Relaxed structures from a DFT study of N on O's site in amorphous In-Ga-Zn oxide (In:Ga:Zn = 1:3:2)

They can include metastable forms and reference structures, such as a clean host or a free molecule. Learned potentials proposed many of the starting structures, and made any amorphous part.

A periodic cell (Ga36In12NO95Zn24, charge +1), relaxed in r2SCAN:
168
Lattice="12.777 0 0 0 12.777 0 0 0 12.777" pbc="T T T"
O 10.251 9.047 -0.001
O 2.827 7.163 0.243
Ga 6.787 2.493 0.296
O 0.575 9.489 0.31
O 10.311 1.222 0.385
O 8.812 11.272 0.356
O 5.229 8.296 0.694
Ga 2.382 5.116 0.814
O 1.472 3.232 1.124
O 3.236 10.044 1.112
O 3.715 0.903 1.162
Zn 8.273 5.066 1.311
O 9.811 6.29 1.265
Ga 7.451 12.212 1.251
In 11.788 5.736 1.385
Zn 1.396 10.707 1.422
O 5.862 11.338 1.359
Zn 1.782 1.063 1.522
Ga 6.858 7.824 1.572
Ga 3.578 8.317 1.568
O 6.655 5.989 1.697
O 3.833 4.673 1.829
Zn 4.24 2.739 1.942
O 1.036 5.903 1.89
In 9.843 9.934 1.885
Zn 11.262 0.594 1.987
O 6.206 2.506 2.04
O 11.406 11.45 2.189
In 4.08 11.882 2.313
O 8.097 8.946 2.497
O 11.508 3.984 2.602
O 0.264 1.442 2.731
Ga 0.441 3.32 2.654
O 8.604 3.817 2.733
O 1.904 12.022 2.678
O 8.096 12.014 2.949
In 5.037 5.878 3.129
O 3.347 7.449 3.132
O 11.278 9.019 3.222
O 10.24 1.313 3.423
Ga 10.109 3.09 3.413
Ga 7.053 3.212 3.509
O 6.036 7.844 3.497
O 3.333 2.349 3.69
O 3.814 10.349 3.759
Ga 11.845 10.703 3.823
O 5.236 0.028 3.853
In 1.54 6.398 3.949
O 12.16 6.48 4.132
Ga 6.694 11.792 4.122
O 1.076 4.139 4.158
O 5.946 4.428 4.294
Ga 7.572 8.689 4.344
Zn 9.304 0.049 4.417
Zn 0.962 0.821 4.399
Zn 4.524 8.723 4.368
Ga 2.361 11.067 4.544
O 0.663 10.357 4.632
Ga 2.818 3.76 4.701
Ga 10.85 7.909 4.678
O 3.454 5.463 4.887
Zn 4.206 1.192 4.98
O 7.743 2.308 4.96
O 9.288 9.066 4.954
O 6.583 10.194 5.076
O 10.725 11.571 5.073
O 10.349 3.616 5.198
Ga 11.485 5.131 5.246
O 2.476 0.047 5.344
O 10.057 6.35 5.385
O 7.69 12.513 5.577
O 1.621 7.335 5.82
O 12.59 1.371 5.872
O 7.354 7.498 5.923
Zn 0.767 9.027 6.143
Ga 8.821 3.263 6.182
Zn 6.023 4.456 6.192
O 4.536 8.15 6.218
Ga 10.094 10.234 6.229
O 5.31 2.237 6.326
O 11.454 8.844 6.302
O 2.714 10.468 6.342
O 2.426 3.165 6.41
Ga 6.91 1.234 6.518
Ga 8.723 6.45 6.621
Ga 0.633 2.828 6.706
O 12.469 4.448 6.673
O 7.936 4.779 6.693
Ga 6.979 11.072 6.812
In 3.267 6.467 6.87
Ga 6.161 8.117 7.113
Ga 11.858 0.274 7.214
Ga 2.377 12.134 7.217
O 8.311 2.016 7.446
O 8.614 10.438 7.37
Ga 3.815 9.558 7.519
Zn 3.885 2.651 7.591
O 5.017 5.329 7.589
O 0.626 12.127 7.74
O 6.281 12.585 7.677
O 5.785 9.877 7.779
O 11.013 11.398 7.793
O 3.221 0.791 8.059
O 9.538 7.139 8.081
O 0.726 9.204 8.095
Zn 11.237 8.028 8.173
O 10.852 1.386 8.292
Zn 0.308 5.205 8.292
O 3.202 8.095 8.417
O 0.651 2.268 8.464
O 2.1 5.821 8.625
Ga 12.604 10.672 8.701
O 3.415 11.039 8.708
O 6.434 7.565 8.837
Zn 4.74 12.5 8.813
Ga 1.467 7.715 9.042
Zn 9.003 1.528 9.162
Ga 5.819 5.848 9.206
O 12.469 6.888 9.163
In 9.455 10.78 9.258
Ga 11.74 2.549 9.392
Zn 2.128 1.568 9.49
O 3.794 3.135 9.5
Zn 8.467 7.224 9.676
O 11.227 9.598 9.658
O 7.497 5.385 9.809
Zn 6.229 9.419 9.792
O 12.451 4.195 9.868
O 7.077 2.492 10.085
Zn 3.029 4.931 10.136
O 8.306 9.233 10.063
O 9.796 3.056 10.294
Ga 5.289 2.547 10.41
O 0.665 11.258 10.351
O 8.896 12.617 10.355
O 5.094 0.653 10.488
In 2.666 10.326 10.529
Ga 8.15 3.918 10.608
O 4.678 5.819 10.627
O 1.521 8.528 10.741
Zn 6.914 0.001 10.949
In 11.625 5.796 10.864
O 4.483 9.103 10.852
O 12.163 1.669 10.972
O 9.724 6.506 11.047
O 6.579 10.882 11.213
Ga 12.727 12.729 11.258
N 2.142 1.503 11.474
Zn 4.483 7.346 11.712
In 11.866 9.69 11.651
O 1.966 4.881 11.777
O 3.56 11.695 11.831
O 11.274 11.733 11.763
In 0.702 3.207 11.868
Zn 8.114 9.784 11.935
Ga 3.851 0.763 12.045
Ga 9.686 12.634 12.13
O 5.099 2.565 12.255
Zn 10.276 2.912 12.274
O 1.313 0.544 12.379
O 12.365 7.016 12.404
Ga 1.216 7.832 12.443
O 8.134 3.706 12.524
O 11.664 4.266 12.509
In 5.017 10.311 12.518
Ga 9.45 7.379 12.619
O 7.444 0.77 12.745
O 7.726 8.017 12.663

A periodic cell (Ga36In12NO95Zn24, charge +1), relaxed in HSE06:
168
Lattice="12.777 0 0 0 12.777 0 0 0 12.777" pbc="T T T"
O 10.283 9.038 0.017
O 2.814 7.158 0.233
Ga 6.782 2.483 0.303
O 0.57 9.485 0.28
O 10.3 1.211 0.379
O 8.809 11.261 0.355
O 5.237 8.287 0.682
Ga 2.379 5.112 0.817
O 1.469 3.223 1.132
O 3.246 10.013 1.107
O 3.718 0.888 1.165
O 9.839 6.269 1.24
Ga 7.44 12.19 1.245
Zn 8.279 5.066 1.312
O 5.846 11.329 1.341
In 11.804 5.699 1.352
Zn 1.421 10.681 1.4
Zn 1.785 1.044 1.535
Ga 6.866 7.831 1.572
Ga 3.59 8.289 1.552
O 6.667 6.001 1.701
O 3.842 4.679 1.811
Zn 4.241 2.738 1.945
O 1.034 5.883 1.903
In 9.848 9.911 1.883
Zn 11.238 0.59 1.995
O 6.21 2.528 2.046
O 11.365 11.441 2.204
In 4.078 11.861 2.308
O 8.101 8.954 2.5
O 11.512 3.974 2.591
O 0.264 1.433 2.743
Ga 0.442 3.31 2.66
O 8.607 3.829 2.745
O 1.913 12.004 2.652
O 8.067 12.031 2.945
In 5.043 5.879 3.103
O 3.362 7.42 3.113
O 11.27 9.009 3.231
O 10.231 1.327 3.43
Ga 10.111 3.102 3.419
Ga 7.054 3.233 3.512
O 6.039 7.851 3.49
O 3.343 2.369 3.692
O 3.787 10.333 3.75
Ga 11.827 10.691 3.827
O 5.209 12.773 3.849
In 1.543 6.383 3.954
Ga 6.685 11.801 4.127
O 1.073 4.13 4.159
O 12.179 6.478 4.175
O 5.952 4.461 4.288
Ga 7.566 8.691 4.344
Zn 9.296 0.041 4.402
Zn 0.918 0.824 4.429
Zn 4.51 8.71 4.357
Ga 2.351 11.073 4.537
O 0.649 10.38 4.631
Ga 2.807 3.757 4.714
Ga 10.857 7.898 4.685
O 3.435 5.458 4.902
Zn 4.198 1.186 4.962
O 7.731 2.338 4.967
O 9.281 9.034 4.963
O 6.599 10.205 5.079
O 10.695 11.548 5.061
O 10.348 3.626 5.202
O 2.451 0.046 5.335
Ga 11.489 5.131 5.266
O 10.065 6.347 5.393
O 7.672 12.532 5.572
O 1.648 7.361 5.793
O 12.569 1.373 5.909
O 7.345 7.497 5.927
Zn 0.761 9.032 6.134
Ga 8.816 3.274 6.181
Zn 6.049 4.538 6.179
O 4.54 8.163 6.217
Ga 10.081 10.219 6.215
O 5.298 2.202 6.318
O 11.448 8.85 6.298
O 2.717 10.486 6.339
O 2.414 3.138 6.408
Ga 6.907 1.242 6.524
Ga 8.731 6.472 6.618
Ga 0.627 2.825 6.727
O 12.475 4.445 6.684
O 7.954 4.797 6.699
Ga 6.984 11.082 6.81
In 3.267 6.488 6.863
Ga 6.158 8.124 7.113
Ga 2.368 12.138 7.21
Ga 11.862 0.284 7.261
O 8.315 2.022 7.439
O 8.623 10.462 7.365
Ga 3.815 9.568 7.507
Zn 3.884 2.628 7.578
O 5.031 5.377 7.579
O 6.296 12.585 7.687
O 5.786 9.883 7.771
O 11.021 11.409 7.806
O 0.629 12.133 7.757
O 3.216 0.777 8.062
O 9.539 7.168 8.072
O 0.703 9.202 8.09
Zn 11.248 8.038 8.181
O 10.853 1.393 8.326
Zn 0.315 5.212 8.3
O 3.19 8.108 8.391
O 0.648 2.268 8.482
O 2.108 5.833 8.614
Ga 12.605 10.677 8.708
O 3.415 11.032 8.707
O 6.444 7.579 8.835
Zn 4.741 12.498 8.806
Ga 1.469 7.724 9.033
Zn 8.995 1.544 9.167
Ga 5.831 5.865 9.204
O 12.478 6.893 9.168
In 9.461 10.788 9.248
Ga 11.745 2.556 9.411
Zn 2.138 1.571 9.498
O 3.807 3.125 9.49
Zn 8.481 7.233 9.673
O 11.229 9.62 9.674
O 7.498 5.393 9.821
Zn 6.228 9.424 9.786
O 12.435 4.205 9.861
O 7.065 2.504 10.078
Zn 3.04 4.927 10.126
O 8.316 9.256 10.06
O 9.78 3.063 10.305
Ga 5.284 2.528 10.415
O 0.666 11.267 10.353
O 8.897 12.604 10.36
O 5.09 0.64 10.494
In 2.671 10.331 10.518
Ga 8.133 3.919 10.618
O 4.682 5.827 10.61
O 1.55 8.531 10.726
O 4.478 9.107 10.849
In 11.632 5.796 10.86
O 12.176 1.68 10.986
O 9.752 6.531 11.041
Zn 6.91 12.761 10.965
O 6.564 10.868 11.222
Ga 12.732 12.737 11.261
N 2.134 1.483 11.493
Zn 4.473 7.347 11.7
In 11.854 9.725 11.656
O 1.985 4.851 11.781
O 3.549 11.683 11.834
O 11.282 11.75 11.774
In 0.721 3.198 11.884
Zn 8.104 9.781 11.931
Ga 3.847 0.753 12.053
Ga 9.68 12.623 12.132
O 5.101 2.543 12.254
Zn 10.288 2.896 12.26
O 1.32 0.549 12.37
O 12.395 6.975 12.4
Ga 1.216 7.837 12.417
O 8.111 3.703 12.527
O 11.681 4.248 12.494
In 5.002 10.301 12.513
Ga 9.474 7.381 12.619
O 7.755 8.021 12.678
O 7.432 0.759 12.756

A periodic cell (Ga36In12NO95Zn24, net moment 1 μB), relaxed in r2SCAN:
168
Lattice="12.777 0 0 0 12.777 0 0 0 12.777" pbc="T T T"
O 10.228 9.048 0.021
O 10.381 1.178 0.302
Ga 6.848 2.545 0.317
O 2.809 7.215 0.298
O 0.539 9.471 0.294
O 0.69 12.659 0.311
O 8.765 11.278 0.359
O 5.182 8.383 0.748
Ga 2.39 5.175 0.813
O 3.636 0.908 1.044
O 1.466 3.228 1.114
O 3.169 10.152 1.113
Zn 1.341 11.004 1.143
Zn 8.265 5.097 1.34
O 9.797 6.309 1.263
O 5.793 11.431 1.306
Ga 7.418 12.239 1.258
In 11.773 5.741 1.373
Zn 1.701 1.108 1.456
Ga 6.82 7.856 1.583
Ga 3.513 8.433 1.616
O 6.631 6.011 1.671
Zn 4.254 2.748 1.824
O 3.817 4.69 1.838
Zn 11.391 0.565 1.896
O 1.02 5.885 1.904
In 9.818 9.936 1.901
O 6.221 2.474 2.051
O 11.348 11.424 2.211
In 4.037 11.934 2.336
O 8.079 8.948 2.522
O 11.511 4.025 2.642
Ga 0.451 3.353 2.661
O 8.607 3.813 2.726
O 0.254 1.499 2.775
O 1.925 12.068 2.838
O 8.061 11.978 2.949
In 5.029 5.887 3.126
O 3.326 7.481 3.143
O 11.257 8.997 3.24
O 10.215 1.273 3.283
Ga 10.117 3.046 3.376
Ga 7.057 3.196 3.512
O 6.04 7.827 3.52
O 3.405 2.36 3.638
O 3.845 10.332 3.75
Ga 11.854 10.677 3.82
O 5.247 0.031 3.853
In 1.545 6.407 3.961
O 12.175 6.49 4.149
O 1.117 4.15 4.162
Ga 6.683 11.774 4.15
Zn 1.039 0.728 4.336
O 5.982 4.448 4.286
Zn 9.33 0.017 4.35
Zn 4.535 8.718 4.388
Ga 7.575 8.675 4.373
Ga 2.368 11.05 4.524
Ga 2.873 3.756 4.655
Ga 10.856 7.902 4.704
O 0.649 10.368 4.683
O 7.775 2.281 4.939
O 3.485 5.471 4.873
Zn 4.212 1.198 4.979
O 9.283 9.04 5.006
O 6.592 10.179 5.111
O 10.71 11.545 5.063
O 10.369 3.572 5.167
Ga 11.484 5.11 5.206
O 2.548 0.039 5.392
O 10.055 6.325 5.371
O 7.7 12.497 5.586
O 12.64 1.308 5.831
O 1.638 7.336 5.84
O 7.35 7.465 5.943
Ga 8.846 3.236 6.16
Zn 6.054 4.481 6.183
O 4.558 8.145 6.235
Zn 0.788 9.038 6.175
O 5.356 2.25 6.296
O 11.465 8.828 6.328
Ga 10.112 10.234 6.256
O 2.714 10.439 6.333
O 2.47 3.151 6.367
Ga 6.93 1.22 6.515
Ga 0.651 2.824 6.589
O 12.487 4.441 6.626
Ga 8.734 6.426 6.62
O 7.965 4.749 6.683
Ga 7.006 11.068 6.848
In 3.286 6.463 6.867
Ga 11.932 0.271 7.235
Ga 6.174 8.083 7.151
Ga 2.424 12.131 7.218
O 8.332 2.007 7.438
O 8.649 10.463 7.415
Ga 3.834 9.549 7.503
Zn 3.954 2.683 7.565
O 5.076 5.411 7.565
O 6.288 12.588 7.702
O 5.809 9.857 7.795
O 11.068 11.387 7.796
O 0.691 12.141 7.818
O 3.282 0.819 8.039
O 9.528 7.101 8.091
O 0.775 9.213 8.132
Zn 11.221 8.004 8.184
O 10.88 1.341 8.314
Zn 0.32 5.12 8.291
O 0.624 2.318 8.363
O 3.21 8.097 8.426
O 2.11 5.788 8.606
Ga 12.616 10.665 8.737
O 3.454 11.053 8.683
O 6.473 7.56 8.885
Zn 4.757 12.547 8.869
Ga 1.461 7.655 9.02
Zn 9.016 1.495 9.146
O 12.463 6.825 9.124
Ga 5.822 5.843 9.24
Zn 2.131 1.691 9.331
In 9.51 10.807 9.313
Ga 11.773 2.483 9.429
O 3.976 3.285 9.423
O 11.228 9.519 9.626
Zn 8.453 7.239 9.68
O 7.492 5.321 9.815
Zn 6.229 9.446 9.807
O 12.467 4.151 9.905
O 7.096 2.402 10.141
O 8.303 9.271 10.09
Zn 3.055 4.954 10.157
O 9.836 3.011 10.292
O 8.807 12.634 10.323
In 2.614 10.218 10.417
O 0.633 11.182 10.42
Ga 5.296 2.601 10.506
O 5.016 0.707 10.597
Ga 8.169 3.856 10.598
O 4.671 5.894 10.646
O 1.547 8.415 10.728
In 11.607 5.777 10.852
O 4.474 9.116 10.855
Zn 6.879 0.072 10.961
O 12.345 1.584 10.967
O 9.716 6.531 11.044
N 2.273 1.796 11.219
O 6.513 10.937 11.211
O 11.079 11.667 11.477
Ga 12.692 12.625 11.451
In 11.83 9.669 11.641
O 3.368 11.638 11.739
O 1.967 4.933 11.785
Zn 4.461 7.387 11.772
Ga 3.606 0.656 11.948
In 0.716 3.23 11.864
Zn 8.051 9.817 11.948
Ga 9.614 12.635 12.095
O 5.215 2.864 12.309
Zn 10.244 2.922 12.319
O 12.348 6.982 12.399
O 8.239 3.713 12.533
O 11.654 4.254 12.517
Ga 1.186 7.836 12.457
In 4.929 10.375 12.5
Ga 9.417 7.397 12.618
O 7.688 8.038 12.671
O 7.485 0.808 12.759

A periodic cell (Ga36In12NO95Zn24, net moment 1 μB), relaxed in HSE06:
168
Lattice="12.777 0 0 0 12.777 0 0 0 12.777" pbc="T T T"
O 7.454 0.805 0.011
O 10.247 9.042 0.064
O 10.378 1.171 0.31
Ga 6.83 2.544 0.328
O 2.783 7.223 0.3
O 0.511 9.476 0.274
O 0.712 12.659 0.302
O 8.764 11.282 0.359
Ga 2.391 5.189 0.791
O 5.18 8.388 0.755
O 3.649 0.911 1.025
O 3.155 10.132 1.048
O 1.459 3.188 1.106
Zn 1.332 10.998 1.121
O 9.819 6.288 1.251
O 5.786 11.399 1.278
Ga 7.402 12.22 1.254
Zn 8.271 5.097 1.362
In 11.783 5.707 1.368
Zn 1.706 1.081 1.475
O 6.636 6.028 1.65
Ga 6.823 7.867 1.576
Ga 3.51 8.44 1.616
Zn 4.228 2.737 1.846
O 3.818 4.686 1.797
Zn 11.357 0.56 1.926
O 1.02 5.828 1.909
In 9.784 9.934 1.911
O 6.204 2.555 2.062
O 11.311 11.41 2.217
In 4.022 11.888 2.279
O 8.063 8.943 2.547
O 11.505 3.984 2.621
Ga 0.451 3.331 2.653
O 0.244 1.478 2.793
O 8.601 3.84 2.77
O 1.941 12.052 2.793
O 8.036 11.958 2.94
In 5.013 5.886 3.051
O 3.331 7.429 3.107
O 10.183 1.275 3.304
O 11.201 8.988 3.253
Ga 10.104 3.048 3.401
Ga 7.038 3.24 3.543
O 6.032 7.797 3.529
O 3.406 2.375 3.65
O 3.772 10.261 3.674
Ga 11.813 10.658 3.819
O 5.209 12.715 3.795
In 1.537 6.366 3.95
O 12.169 6.449 4.127
Ga 6.668 11.741 4.144
O 1.109 4.118 4.163
O 5.997 4.548 4.293
Zn 9.291 0.006 4.352
Zn 0.97 0.726 4.378
Ga 7.533 8.623 4.398
Zn 4.521 8.7 4.373
Ga 2.346 11.043 4.48
Ga 2.856 3.733 4.702
Ga 10.865 7.865 4.695
O 0.62 10.398 4.66
Zn 4.185 1.117 4.916
O 3.443 5.455 4.911
O 7.739 2.313 4.952
O 10.621 11.472 5.027
O 9.228 8.898 5.073
O 6.588 10.152 5.106
O 10.358 3.564 5.188
Ga 11.49 5.085 5.216
O 2.494 0.01 5.364
O 10.09 6.309 5.396
O 7.659 12.477 5.571
O 1.602 7.353 5.785
O 12.595 1.307 5.87
O 7.273 7.338 5.99
Zn 6.27 5.075 6.071
Zn 0.776 9.059 6.149
Ga 8.81 3.238 6.174
O 4.511 8.163 6.206
Ga 10.07 10.175 6.225
O 5.272 1.985 6.275
O 11.461 8.834 6.291
O 2.704 10.437 6.303
O 2.445 3.112 6.396
Ga 6.904 1.167 6.524
Ga 0.626 2.82 6.61
O 12.502 4.449 6.634
O 8.069 4.801 6.749
Ga 8.811 6.5 6.66
In 3.226 6.508 6.837
Ga 6.989 10.989 6.855
Ga 6.049 7.874 7.241
Ga 2.411 12.109 7.189
Ga 11.933 0.317 7.322
O 8.296 1.99 7.426
O 8.665 10.468 7.405
Zn 3.97 2.588 7.545
O 5.249 5.852 7.529
Ga 3.84 9.555 7.472
O 5.796 9.765 7.781
O 11.089 11.414 7.816
O 0.704 12.169 7.849
O 6.338 12.501 7.753
O 3.242 0.779 8.059
O 9.589 7.2 8.108
O 0.712 9.197 8.114
Zn 11.308 8.06 8.2
Zn 0.338 5.126 8.306
O 10.833 1.35 8.372
O 0.536 2.282 8.367
O 3.18 8.116 8.389
O 2.14 5.788 8.584
O 3.445 11.034 8.657
Ga 12.629 10.687 8.753
Zn 4.758 12.525 8.844
O 6.564 7.613 9.015
Ga 1.47 7.675 9.029
O 12.5 6.828 9.149
Zn 8.959 1.515 9.16
Zn 1.992 1.536 9.302
O 4.203 3.409 9.302
Ga 5.883 5.9 9.339
In 9.538 10.852 9.285
Ga 11.707 2.51 9.482
Zn 8.518 7.323 9.697
O 11.254 9.562 9.654
O 7.528 5.304 9.846
Zn 6.251 9.478 9.789
O 12.466 4.163 9.905
Zn 3.107 4.929 10.131
O 8.374 9.347 10.106
O 7.18 2.379 10.158
O 9.868 3.029 10.327
O 8.823 12.631 10.345
Ga 5.37 2.599 10.444
In 2.629 10.26 10.421
O 0.662 11.223 10.414
O 5.046 0.722 10.548
Ga 8.201 3.856 10.64
O 4.673 5.924 10.671
O 1.577 8.448 10.721
O 4.455 9.135 10.85
In 11.629 5.782 10.864
Zn 6.89 0.061 10.972
O 12.384 1.594 10.973
O 9.757 6.566 11.051
N 2.316 1.824 11.16
O 6.508 10.927 11.203
O 11.099 11.686 11.496
Ga 12.703 12.635 11.463
In 11.794 9.7 11.662
O 3.411 11.683 11.712
O 2.007 4.906 11.768
Zn 4.429 7.419 11.778
Ga 3.658 0.707 11.928
In 0.749 3.227 11.859
Zn 8.056 9.832 11.945
Ga 9.622 12.63 12.102
O 5.234 2.832 12.249
Zn 10.262 2.924 12.357
O 12.383 6.951 12.412
Ga 1.181 7.864 12.434
O 11.683 4.247 12.512
In 4.925 10.375 12.473
O 8.241 3.701 12.561
Ga 9.435 7.401 12.634
O 7.714 8.056 12.683

A periodic cell (Ga36In12NO95Zn24, charge -1), relaxed in r2SCAN:
168
Lattice="12.777 0 0 0 12.777 0 0 0 12.777" pbc="T T T"
O 10.294 9.058 0.053
O 10.244 1.13 0.329
Ga 6.647 2.525 0.306
O 2.788 7.214 0.294
O 0.512 9.477 0.305
O 8.768 11.298 0.347
O 0.45 12.616 0.425
Ga 2.389 5.189 0.818
O 5.186 8.37 0.76
O 3.581 0.9 1.126
O 1.514 3.229 1.119
O 3.139 10.134 1.116
O 9.805 6.258 1.234
Zn 1.284 10.982 1.213
Ga 7.419 12.239 1.246
Zn 8.238 5.063 1.277
In 11.782 5.682 1.315
O 5.814 11.373 1.38
Zn 1.655 1.024 1.47
Ga 6.837 7.861 1.599
Ga 3.507 8.422 1.613
O 6.639 6.027 1.705
Zn 11.43 0.513 1.806
Zn 4.127 2.741 1.922
O 3.815 4.705 1.852
O 1.016 5.866 1.921
In 9.824 9.933 1.914
O 6.103 2.544 2.061
O 11.34 11.393 2.251
In 4.028 11.916 2.341
O 11.532 4.017 2.628
O 8.103 8.939 2.552
Ga 0.483 3.363 2.657
O 8.604 3.783 2.683
O 0.272 1.517 2.792
O 1.898 12.033 2.857
O 8.077 11.988 2.936
In 5.037 5.901 3.136
O 3.328 7.481 3.148
O 10.282 1.249 3.247
Ga 10.125 3.02 3.317
O 11.253 8.98 3.279
Ga 7.045 3.223 3.483
O 6.049 7.848 3.54
O 3.357 2.359 3.719
O 3.831 10.329 3.756
O 5.247 0.02 3.87
Ga 11.852 10.654 3.86
In 1.545 6.422 3.971
Ga 6.707 11.783 4.143
O 1.113 4.175 4.172
O 12.196 6.5 4.212
Zn 9.377 0.009 4.316
O 6.007 4.482 4.298
Zn 1.033 0.759 4.356
Zn 4.544 8.731 4.394
Ga 7.594 8.681 4.396
Ga 2.362 11.05 4.543
Ga 2.853 3.786 4.701
Ga 10.863 7.9 4.75
O 0.655 10.345 4.713
O 7.77 2.295 4.904
O 3.501 5.486 4.892
Zn 4.215 1.179 5.002
O 10.371 3.564 5.116
O 9.293 9.046 5.066
O 6.62 10.194 5.121
O 10.728 11.543 5.094
Ga 11.485 5.092 5.2
O 2.528 0.046 5.39
O 10.053 6.314 5.379
O 7.754 12.507 5.557
O 12.643 1.312 5.862
O 1.663 7.348 5.854
O 7.356 7.469 5.962
Ga 8.858 3.244 6.122
Zn 6.073 4.488 6.195
O 4.574 8.171 6.24
Zn 0.786 9.028 6.207
O 5.375 2.277 6.275
Ga 10.132 10.249 6.313
O 2.759 10.474 6.347
O 2.451 3.208 6.409
O 11.482 8.828 6.368
Ga 6.957 1.234 6.468
Ga 0.652 2.814 6.638
O 12.458 4.413 6.644
Ga 8.742 6.428 6.639
O 7.982 4.748 6.684
Ga 7.058 11.088 6.846
In 3.317 6.482 6.877
Ga 6.189 8.134 7.154
Ga 2.422 12.147 7.227
Ga 11.929 0.268 7.255
O 8.359 2.011 7.396
Zn 3.968 2.697 7.525
Ga 3.842 9.569 7.534
O 8.683 10.509 7.478
O 5.092 5.401 7.591
O 6.288 12.609 7.62
O 5.825 9.902 7.802
O 11.102 11.395 7.808
O 0.704 12.164 7.861
O 3.318 0.828 7.987
O 9.544 7.104 8.102
O 0.873 9.275 8.148
Zn 11.224 8.019 8.232
O 10.887 1.395 8.299
Zn 0.335 5.177 8.251
O 0.704 2.27 8.398
O 3.261 8.089 8.438
O 2.126 5.814 8.597
O 3.454 11.061 8.715
Ga 12.656 10.684 8.78
Zn 4.782 12.526 8.793
O 6.461 7.614 8.887
Ga 1.498 7.702 9.036
O 12.51 6.851 9.127
Zn 8.993 1.603 9.152
Ga 5.853 5.888 9.246
Zn 2.271 1.718 9.377
Ga 11.87 2.465 9.392
O 3.86 3.247 9.401
In 9.592 10.875 9.4
O 11.334 9.491 9.614
Zn 8.488 7.283 9.702
O 12.479 4.162 9.835
O 7.528 5.431 9.834
Zn 6.263 9.467 9.819
O 7.009 2.58 10.037
Zn 3.064 4.981 10.123
O 8.352 9.293 10.099
O 9.747 3.094 10.329
O 8.679 12.768 10.292
Ga 5.246 2.578 10.411
O 5.027 0.686 10.477
In 2.661 10.29 10.495
O 0.67 11.258 10.501
Ga 8.106 3.938 10.672
O 4.691 5.881 10.653
O 1.603 8.459 10.742
In 11.627 5.756 10.83
O 4.485 9.13 10.879
Zn 6.825 0.041 10.959
O 12.147 1.626 11.039
O 9.765 6.559 11.05
O 10.822 11.581 11.127
O 6.531 10.904 11.242
N 2.044 1.441 11.256
Ga 0.573 0.177 11.391
In 11.841 9.867 11.658
In 0.824 3.191 11.836
O 2.03 4.9 11.778
Zn 4.436 7.393 11.757
O 3.455 11.711 11.817
Ga 3.687 0.795 11.984
Zn 8.095 9.819 11.956
Ga 9.616 12.622 12
Zn 10.544 2.703 12.104
O 4.956 2.586 12.244
O 12.395 6.912 12.395
Ga 1.164 7.864 12.441
O 7.886 3.795 12.535
O 11.736 4.203 12.471
In 4.952 10.372 12.538
Ga 9.473 7.414 12.631
O 7.736 8.051 12.704
O 7.297 0.807 12.773
